Relaxed structures from a DFT study of Pt on Mo's site at the top of the slip by 1/2[1-11] on (110) in Mo (Im-3m)

They can include metastable forms and reference structures, such as a clean host or a free molecule. Learned potentials proposed many of the starting structures, and made any amorphous part.

A guest at one site (Mo119Pt), relaxed in r2SCAN with the slip held:
120
Lattice="7.2765 -5.1453 0 1.8191 10.2905 0 0.4548 -1.2863 22.4573" pbc="T T T"
Mo 5.458 -3.859 1.027
Mo 1.818 -1.286 1.026
Mo 4.549 -1.287 1.025
Mo 7.276 -1.287 1.027
Mo 0.91 1.286 1.028
Mo 3.638 1.286 1.028
Mo 6.367 1.287 1.026
Mo 2.729 3.86 1.023
Mo 5.458 3.859 1.028
Mo 8.186 3.859 1.025
Mo 1.819 6.431 1.027
Mo 4.548 6.432 1.028
Mo 7.279 -5.145 3.256
Mo 3.639 -2.572 3.256
Mo 6.363 -2.57 3.258
Mo 2.734 -0.002 3.258
Mo 5.457 -0.002 3.256
Mo 8.186 0 3.253
Mo 1.817 2.572 3.257
Mo 4.547 2.572 3.252
Mo 7.277 2.573 3.256
Mo 3.637 5.145 3.256
Mo 6.368 5.145 3.252
Mo 2.728 7.719 3.253
Mo 5.457 -3.854 5.487
Mo 1.824 -1.292 5.491
Mo 4.548 -1.285 5.513
Mo 7.272 -1.282 5.49
Mo 0.91 1.287 5.479
Mo 3.637 1.28 5.488
Mo 6.366 1.288 5.482
Mo 2.733 3.865 5.472
Mo 5.457 3.858 5.488
Mo 8.183 3.853 5.471
Mo 1.818 6.432 5.488
Mo 4.549 6.431 5.482
Mo 7.253 -5.173 7.678
Mo 3.646 -2.58 7.717
Mo 6.401 -2.597 7.737
Mo 2.696 0.024 7.737
Mo 5.452 0.008 7.717
Mo 8.178 0 7.71
Mo 1.841 2.6 7.679
Mo 4.547 2.569 7.706
Mo 7.279 2.571 7.711
Mo 3.637 5.148 7.709
Mo 6.366 5.15 7.705
Mo 2.735 7.717 7.71
Mo 1.852 -1.36 9.946
Mo 4.552 -1.281 9.897
Mo 7.243 -1.22 9.949
Pt 0.908 1.284 9.85
Mo 6.416 1.337 9.941
Mo 2.669 3.779 9.922
Mo 5.455 3.86 9.908
Mo 8.246 3.943 9.922
Mo 1.82 6.431 9.943
Mo 4.501 6.383 9.941
Mo 5.405 -3.842 9.974
Mo 3.688 1.264 9.976
Mo 6.82 -3.827 12.285
Mo 5.923 -1.328 12.346
Mo 3.174 -1.243 12.337
Mo 2.27 1.259 12.28
Mo 4.094 3.857 12.334
Mo 6.823 3.853 12.336
Mo 5.008 1.298 12.373
Mo 7.722 1.259 12.375
Mo 1.392 3.896 12.386
Mo 5.909 6.416 12.374
Mo 3.192 6.461 12.371
Mo 2.246 8.971 12.387
Mo 7.734 -2.585 14.546
Mo 1.36 0.011 14.545
Mo 5.006 -2.575 14.562
Mo 4.087 0.004 14.561
Mo 6.821 0 14.588
Mo 3.185 2.574 14.569
Mo 5.91 2.577 14.576
Mo 8.636 2.575 14.581
Mo 2.28 5.142 14.581
Mo 5.005 5.141 14.573
Mo 7.73 5.144 14.571
Mo 4.095 7.719 14.586
Mo 6.824 -3.858 16.787
Mo 3.184 -1.281 16.789
Mo 5.91 -1.29 16.789
Mo 2.271 1.285 16.787
Mo 5.001 1.287 16.796
Mo 7.73 1.283 16.797
Mo 1.366 3.857 16.795
Mo 4.092 3.858 16.796
Mo 6.823 3.859 16.796
Mo 3.185 6.435 16.796
Mo 5.912 6.43 16.796
Mo 2.274 9.005 16.796
Mo 5.004 -2.572 19.024
Mo 7.731 -2.574 19.024
Mo 1.365 0.002 19.024
Mo 4.091 -0.001 19.024
Mo 6.823 -0.001 19.023
Mo 3.183 2.573 19.024
Mo 5.912 2.571 19.026
Mo 8.642 2.574 19.027
Mo 2.273 5.144 19.027
Mo 5.004 5.147 19.026
Mo 7.731 5.146 19.025
Mo 4.092 7.717 19.024
Mo 6.823 -3.859 21.253
Mo 3.183 -1.285 21.253
Mo 5.911 -1.287 21.254
Mo 2.274 1.286 21.254
Mo 5.004 1.286 21.251
Mo 7.73 1.285 21.254
Mo 1.364 3.86 21.252
Mo 4.093 3.858 21.255
Mo 6.821 3.86 21.254
Mo 3.185 6.433 21.255
Mo 5.912 6.431 21.253
Mo 2.274 9.004 21.252

A guest at one site (Mo119Pt), relaxed in r2SCAN with the slip held:
120
Lattice="7.2765 -5.1453 0 1.8191 10.2905 0 0.4548 -1.2863 22.4573" pbc="T T T"
Mo 5.455 -3.858 1.03
Mo 1.822 -1.288 1.029
Mo 4.548 -1.288 1.027
Mo 7.276 -1.288 1.022
Mo 0.907 1.285 1.029
Mo 3.638 1.286 1.022
Mo 6.367 1.288 1.028
Mo 2.729 3.859 1.026
Mo 5.458 3.859 1.023
Mo 8.189 3.861 1.028
Mo 1.82 6.432 1.024
Mo 4.548 6.433 1.026
Mo 1.823 2.577 3.239
Mo 7.272 2.569 3.24
Mo 7.277 -5.146 3.253
Mo 3.639 -2.573 3.282
Mo 6.363 -2.571 3.254
Mo 2.729 -0.002 3.252
Mo 5.457 0 3.25
Mo 8.185 0 3.258
Mo 4.547 2.574 3.259
Mo 3.639 5.146 3.25
Mo 6.367 5.147 3.252
Mo 2.733 7.716 3.253
Mo 0.922 1.311 5.449
Mo 8.175 3.835 5.448
Mo 5.484 -3.883 5.52
Mo 1.793 -1.264 5.519
Mo 4.544 -1.285 5.483
Mo 7.273 -1.286 5.477
Mo 3.639 1.286 5.479
Mo 6.366 1.284 5.483
Mo 2.73 3.862 5.483
Mo 5.456 3.86 5.48
Mo 1.822 6.43 5.477
Mo 4.552 6.431 5.483
Mo 3.638 -2.574 7.698
Mo 6.339 -2.521 7.705
Mo 2.778 0.004 7.716
Mo 5.477 0.024 7.703
Mo 8.186 0 7.703
Mo 1.783 2.533 7.7
Mo 4.548 2.573 7.702
Mo 7.311 2.612 7.7
Mo 3.618 5.12 7.703
Mo 6.319 5.142 7.718
Mo 2.755 7.668 7.704
Pt 7.278 -5.145 7.759
Mo 5.5 -3.905 9.848
Mo 1.777 -1.241 9.848
Mo 4.521 -1.297 9.946
Mo 7.276 -1.269 9.934
Mo 3.64 1.283 9.926
Mo 6.349 1.276 9.919
Mo 2.748 3.872 9.922
Mo 5.453 3.86 9.93
Mo 1.821 6.417 9.931
Mo 4.574 6.438 9.946
Mo 0.918 1.391 9.987
Mo 8.178 3.757 9.988
Mo 6.823 -3.856 12.328
Mo 3.171 -1.308 12.326
Mo 7.728 1.298 12.344
Mo 1.368 3.845 12.348
Mo 5.925 6.457 12.325
Mo 2.27 9.001 12.329
Mo 5.921 -1.269 12.363
Mo 2.286 1.273 12.381
Mo 4.996 1.281 12.36
Mo 4.099 3.864 12.363
Mo 6.81 3.872 12.383
Mo 3.176 6.415 12.363
Mo 5.002 -2.574 14.565
Mo 7.732 -2.573 14.575
Mo 1.366 -0.002 14.569
Mo 4.098 -0.003 14.579
Mo 6.826 -0.001 14.574
Mo 3.184 2.572 14.58
Mo 5.912 2.571 14.579
Mo 8.642 2.575 14.575
Mo 2.268 5.148 14.573
Mo 4.997 5.148 14.58
Mo 7.73 5.149 14.57
Mo 4.093 7.718 14.565
Mo 6.821 -3.859 16.795
Mo 3.182 -1.287 16.792
Mo 5.914 -1.286 16.796
Mo 2.275 1.285 16.796
Mo 5.003 1.286 16.797
Mo 7.732 1.287 16.798
Mo 1.365 3.857 16.798
Mo 4.094 3.859 16.798
Mo 6.821 3.86 16.795
Mo 3.181 6.432 16.798
Mo 5.913 6.434 16.793
Mo 2.275 9.005 16.794
Mo 5.001 -2.572 19.026
Mo 7.731 -2.572 19.025
Mo 1.364 -0.002 19.026
Mo 4.094 0 19.025
Mo 6.823 0 19.025
Mo 3.183 2.572 19.026
Mo 5.912 2.573 19.029
Mo 8.639 2.573 19.025
Mo 2.275 5.145 19.028
Mo 5.003 5.145 19.025
Mo 7.731 5.146 19.025
Mo 4.094 7.718 19.026
Mo 6.821 -3.86 21.255
Mo 3.183 -1.286 21.256
Mo 5.912 -1.288 21.253
Mo 2.275 1.288 21.251
Mo 5.003 1.286 21.253
Mo 7.732 1.285 21.253
Mo 1.363 3.859 21.254
Mo 4.094 3.86 21.255
Mo 6.822 3.859 21.255
Mo 3.183 6.432 21.253
Mo 5.913 6.432 21.254
Mo 2.275 9.005 21.254

A guest at one site (Mo119Pt), relaxed in r2SCAN with the slip held:
120
Lattice="7.2765 -5.1453 0 1.8191 10.2905 0 0.4548 -1.2863 22.4573" pbc="T T T"
Mo 5.456 -3.858 1.024
Mo 1.822 -1.287 1.026
Mo 7.272 -1.286 1.026
Mo 0.91 1.287 1.024
Mo 3.639 1.284 1.024
Mo 6.367 1.285 1.023
Mo 2.733 3.864 1.011
Mo 5.457 3.859 1.03
Mo 8.183 3.854 1.011
Mo 1.819 6.432 1.031
Mo 4.548 6.433 1.023
Mo 4.548 -1.286 1.057
Mo 7.255 -5.176 3.21
Mo 1.838 2.601 3.209
Mo 3.641 -2.571 3.251
Mo 6.401 -2.596 3.29
Mo 2.695 0.024 3.29
Mo 5.455 -0.001 3.251
Mo 8.185 0.001 3.25
Mo 4.55 2.571 3.251
Mo 7.272 2.569 3.255
Mo 3.642 5.149 3.255
Mo 6.365 5.147 3.25
Mo 2.731 7.717 3.25
Mo 5.403 -3.857 5.49
Mo 1.84 -1.339 5.482
Mo 4.548 -1.285 5.481
Mo 7.254 -1.235 5.484
Pt 0.911 1.286 5.479
Mo 3.691 1.284 5.488
Mo 6.388 1.314 5.482
Mo 2.698 3.818 5.48
Mo 5.457 3.858 5.486
Mo 8.218 3.901 5.481
Mo 1.819 6.431 5.483
Mo 4.527 6.405 5.482
Mo 3.641 -2.573 7.709
Mo 6.403 -2.601 7.661
Mo 2.693 0.027 7.66
Mo 5.454 0.001 7.709
Mo 8.188 -0.002 7.709
Mo 4.551 2.572 7.703
Mo 7.276 2.571 7.704
Mo 3.638 5.147 7.704
Mo 6.363 5.146 7.704
Mo 2.728 7.719 7.709
Mo 7.269 -5.173 7.761
Mo 1.828 2.602 7.761
Mo 5.461 -3.86 9.929
Mo 1.835 -1.292 9.931
Mo 4.549 -1.287 9.872
Mo 7.259 -1.282 9.931
Mo 0.911 1.283 9.928
Mo 3.636 1.285 9.931
Mo 6.366 1.286 9.926
Mo 2.744 3.861 9.95
Mo 5.456 3.858 9.917
Mo 8.169 3.863 9.948
Mo 1.819 6.431 9.918
Mo 4.551 6.434 9.928
Mo 3.19 -1.281 12.344
Mo 5.904 -1.29 12.345
Mo 6.818 -3.861 12.351
Mo 2.277 1.292 12.353
Mo 5.006 1.287 12.356
Mo 7.733 1.282 12.352
Mo 1.358 3.852 12.363
Mo 4.092 3.862 12.354
Mo 6.825 3.853 12.352
Mo 3.181 6.436 12.352
Mo 5.908 6.432 12.357
Mo 2.282 9.01 12.364
Mo 5.003 -2.572 14.572
Mo 7.729 -2.575 14.574
Mo 1.366 0.002 14.573
Mo 4.093 -0.001 14.572
Mo 6.821 0 14.576
Mo 3.185 2.573 14.578
Mo 5.913 2.572 14.573
Mo 8.64 2.573 14.576
Mo 2.274 5.144 14.574
Mo 5.003 5.146 14.574
Mo 7.73 5.146 14.575
Mo 4.093 7.718 14.576
Mo 6.821 -3.859 16.795
Mo 3.184 -1.287 16.795
Mo 5.911 -1.286 16.796
Mo 2.274 1.287 16.797
Mo 5.004 1.285 16.797
Mo 7.732 1.286 16.795
Mo 1.364 3.859 16.797
Mo 4.093 3.858 16.794
Mo 6.82 3.86 16.798
Mo 3.184 6.432 16.798
Mo 5.912 6.432 16.796
Mo 2.274 9.004 16.796
Mo 5.002 -2.572 19.027
Mo 7.732 -2.572 19.028
Mo 1.365 0 19.027
Mo 4.092 -0.001 19.028
Mo 6.822 0 19.028
Mo 3.185 2.573 19.023
Mo 5.912 2.573 19.025
Mo 8.64 2.573 19.025
Mo 2.274 5.145 19.026
Mo 5.003 5.146 19.028
Mo 7.732 5.146 19.027
Mo 4.092 7.717 19.027
Mo 6.819 -3.857 21.258
Mo 3.188 -1.288 21.258
Mo 5.911 -1.289 21.255
Mo 2.272 1.285 21.256
Mo 5.002 1.286 21.25
Mo 7.731 1.286 21.254
Mo 1.364 3.859 21.251
Mo 4.093 3.859 21.255
Mo 6.823 3.86 21.251
Mo 3.184 6.433 21.251
Mo 5.912 6.433 21.255
Mo 2.275 9.005 21.255

A guest at one site (Mo119Pt), relaxed in r2SCAN with the slip held:
120
Lattice="7.2765 -5.1453 0 1.8191 10.2905 0 0.4548 -1.2863 22.4573" pbc="T T T"
Mo 4.547 -1.289 1.023
Mo 7.274 -1.286 1.025
Mo 0.932 1.315 0.98
Mo 3.639 1.284 1.024
Mo 6.363 1.283 1.027
Mo 8.166 3.83 0.98
Mo 2.732 3.863 1.027
Mo 5.456 3.86 1.024
Mo 1.82 6.43 1.024
Mo 4.549 6.435 1.023
Mo 5.491 -3.884 1.066
Mo 1.785 -1.262 1.067
Pt 7.273 -5.145 3.248
Mo 3.639 -2.574 3.253
Mo 6.348 -2.522 3.253
Mo 2.787 -0.005 3.252
Mo 5.479 0.03 3.255
Mo 8.186 0.001 3.254
Mo 1.787 2.526 3.254
Mo 4.548 2.573 3.254
Mo 7.309 2.618 3.254
Mo 3.617 5.115 3.255
Mo 6.309 5.15 3.252
Mo 2.75 7.669 3.254
Mo 5.491 -3.882 5.442
Mo 1.786 -1.264 5.442
Mo 4.547 -1.289 5.484
Mo 7.274 -1.286 5.485
Mo 0.928 1.315 5.53
Mo 3.64 1.285 5.486
Mo 6.365 1.283 5.483
Mo 8.168 3.831 5.529
Mo 2.731 3.863 5.483
Mo 5.456 3.861 5.485
Mo 1.82 6.431 5.485
Mo 4.548 6.434 5.485
Mo 7.277 -5.146 7.705
Mo 3.639 -2.572 7.67
Mo 6.363 -2.571 7.708
Mo 2.732 -0.004 7.708
Mo 5.457 -0.002 7.704
Mo 8.186 0.001 7.702
Mo 1.826 2.578 7.719
Mo 4.548 2.572 7.702
Mo 7.27 2.567 7.721
Mo 3.639 5.148 7.704
Mo 6.363 5.149 7.707
Mo 2.733 7.717 7.707
Mo 5.453 -3.857 9.919
Mo 1.822 -1.289 9.919
Mo 4.546 -1.29 9.928
Mo 7.279 -1.288 9.928
Mo 0.905 1.282 9.923
Mo 3.64 1.282 9.928
Mo 6.368 1.288 9.925
Mo 2.726 3.859 9.925
Mo 5.456 3.864 9.929
Mo 8.19 3.86 9.921
Mo 1.819 6.436 9.93
Mo 4.55 6.433 9.925
Mo 6.822 -3.854 12.353
Mo 3.182 -1.283 12.355
Mo 5.908 -1.286 12.352
Mo 2.273 1.286 12.357
Mo 5.002 1.284 12.354
Mo 7.731 1.283 12.356
Mo 1.367 3.858 12.353
Mo 4.094 3.858 12.356
Mo 6.821 3.86 12.355
Mo 3.187 6.432 12.354
Mo 5.912 6.43 12.354
Mo 2.274 9.002 12.352
Mo 5.001 -2.573 14.575
Mo 7.729 -2.572 14.575
Mo 1.362 0 14.574
Mo 4.094 0 14.576
Mo 6.822 0 14.572
Mo 3.183 2.572 14.574
Mo 5.913 2.574 14.578
Mo 8.641 2.572 14.573
Mo 2.275 5.145 14.576
Mo 5.004 5.145 14.575
Mo 7.732 5.146 14.574
Mo 4.093 7.718 14.575
Mo 6.821 -3.859 16.798
Mo 3.182 -1.286 16.798
Mo 5.911 -1.286 16.798
Mo 2.274 1.288 16.794
Mo 5.003 1.285 16.795
Mo 7.732 1.286 16.796
Mo 1.364 3.858 16.795
Mo 4.094 3.86 16.799
Mo 6.822 3.858 16.797
Mo 3.183 6.432 16.797
Mo 5.913 6.432 16.797
Mo 2.274 9.005 16.797
Mo 5.002 -2.574 19.027
Mo 7.73 -2.573 19.024
Mo 1.363 -0.002 19.029
Mo 4.093 -0.001 19.024
Mo 6.822 0 19.027
Mo 3.183 2.572 19.027
Mo 5.912 2.574 19.024
Mo 8.642 2.575 19.028
Mo 2.275 5.146 19.025
Mo 5.003 5.146 19.027
Mo 7.728 5.147 19.031
Mo 4.097 7.715 19.03
Mo 2.278 1.292 21.238
Mo 7.728 1.28 21.239
Mo 6.818 -3.858 21.252
Mo 3.186 -1.289 21.253
Mo 5.912 -1.288 21.253
Mo 5.002 1.287 21.258
Mo 1.364 3.859 21.258
Mo 4.094 3.861 21.253
Mo 6.82 3.861 21.252
Mo 3.187 6.431 21.252
Mo 5.912 6.432 21.286
Mo 2.274 9.004 21.252

A guest at one site (Mo119Pt), relaxed in r2SCAN with the slip held:
120
Lattice="7.2765 -5.1453 0 1.8191 10.2905 0 0.4548 -1.2863 22.4573" pbc="T T T"
Mo 5.399 -3.855 1.027
Mo 1.84 -1.335 1.026
Mo 4.548 -1.286 1.027
Mo 7.255 -1.237 1.026
Pt 0.911 1.288 1.023
Mo 3.696 1.282 1.023
Mo 6.387 1.314 1.026
Mo 2.698 3.814 1.025
Mo 5.456 3.858 1.025
Mo 8.218 3.904 1.025
Mo 1.819 6.431 1.025
Mo 4.528 6.404 1.025
Mo 6.402 -2.596 3.214
Mo 2.694 0.024 3.214
Mo 7.255 -5.173 3.297
Mo 3.638 -2.569 3.255
Mo 5.457 -0.003 3.255
Mo 8.185 0.001 3.255
Mo 1.84 2.601 3.296
Mo 4.549 2.571 3.256
Mo 7.274 2.567 3.251
Mo 3.641 5.149 3.252
Mo 6.366 5.147 3.256
Mo 2.731 7.717 3.254
Mo 5.455 -3.856 5.484
Mo 1.821 -1.286 5.484
Mo 4.547 -1.287 5.452
Mo 7.275 -1.286 5.485
Mo 0.909 1.287 5.486
Mo 3.64 1.284 5.483
Mo 6.365 1.284 5.485
Mo 2.733 3.865 5.498
Mo 5.458 3.859 5.479
Mo 8.182 3.853 5.497
Mo 1.819 6.431 5.48
Mo 4.549 6.433 5.485
Mo 7.278 -5.144 7.703
Mo 3.638 -2.57 7.705
Mo 6.364 -2.571 7.702
Mo 2.731 -0.002 7.7
Mo 5.457 -0.001 7.705
Mo 8.185 -0.002 7.707
Mo 1.819 2.571 7.704
Mo 4.546 2.572 7.707
Mo 7.277 2.573 7.705
Mo 3.639 5.145 7.706
Mo 6.368 5.146 7.707
Mo 2.728 7.718 7.706
Mo 5.458 -3.857 9.922
Mo 1.82 -1.286 9.924
Mo 4.548 -1.287 9.924
Mo 7.277 -1.285 9.925
Mo 0.908 1.284 9.925
Mo 3.638 1.286 9.924
Mo 6.366 1.287 9.921
Mo 2.73 3.857 9.929
Mo 5.459 3.861 9.928
Mo 8.185 3.857 9.93
Mo 1.819 6.433 9.926
Mo 4.548 6.431 9.923
Mo 6.822 -3.859 12.355
Mo 3.183 -1.287 12.354
Mo 5.912 -1.285 12.355
Mo 2.273 1.288 12.355
Mo 5.004 1.287 12.353
Mo 7.734 1.286 12.352
Mo 1.362 3.861 12.358
Mo 4.092 3.858 12.354
Mo 6.822 3.858 12.359
Mo 3.184 6.431 12.358
Mo 5.913 6.429 12.352
Mo 2.274 9.005 12.355
Mo 5.002 -2.572 14.576
Mo 7.731 -2.573 14.577
Mo 1.365 0 14.576
Mo 4.092 0 14.575
Mo 6.819 0.001 14.577
Mo 3.184 2.573 14.573
Mo 5.913 2.573 14.573
Mo 8.641 2.572 14.575
Mo 2.275 5.146 14.573
Mo 5.003 5.145 14.578
Mo 7.731 5.146 14.576
Mo 4.094 7.718 14.574
Mo 6.819 -3.858 16.801
Mo 3.186 -1.288 16.801
Mo 5.912 -1.288 16.797
Mo 2.272 1.285 16.799
Mo 5.002 1.286 16.794
Mo 7.732 1.286 16.796
Mo 1.363 3.858 16.794
Mo 4.093 3.859 16.797
Mo 6.822 3.86 16.795
Mo 3.185 6.432 16.795
Mo 5.912 6.433 16.796
Mo 2.275 9.006 16.798
Mo 7.728 -2.571 19.024
Mo 1.365 0 19.026
Mo 4.095 -0.003 19.024
Mo 6.822 0 19.026
Mo 3.186 2.577 19.012
Mo 5.912 2.572 19.03
Mo 8.639 2.569 19.012
Mo 2.274 5.145 19.031
Mo 5.003 5.145 19.026
Mo 7.729 5.149 19.024
Mo 4.096 7.717 19.025
Mo 5.003 -2.573 19.058
Mo 2.296 1.314 21.207
Mo 2.251 8.974 21.208
Mo 6.857 -3.883 21.294
Mo 3.149 -1.262 21.293
Mo 5.911 -1.289 21.25
Mo 5.003 1.285 21.251
Mo 7.727 1.281 21.255
Mo 1.363 3.86 21.252
Mo 4.096 3.864 21.254
Mo 6.821 3.861 21.252
Mo 3.185 6.431 21.252
Mo 5.913 6.435 21.252
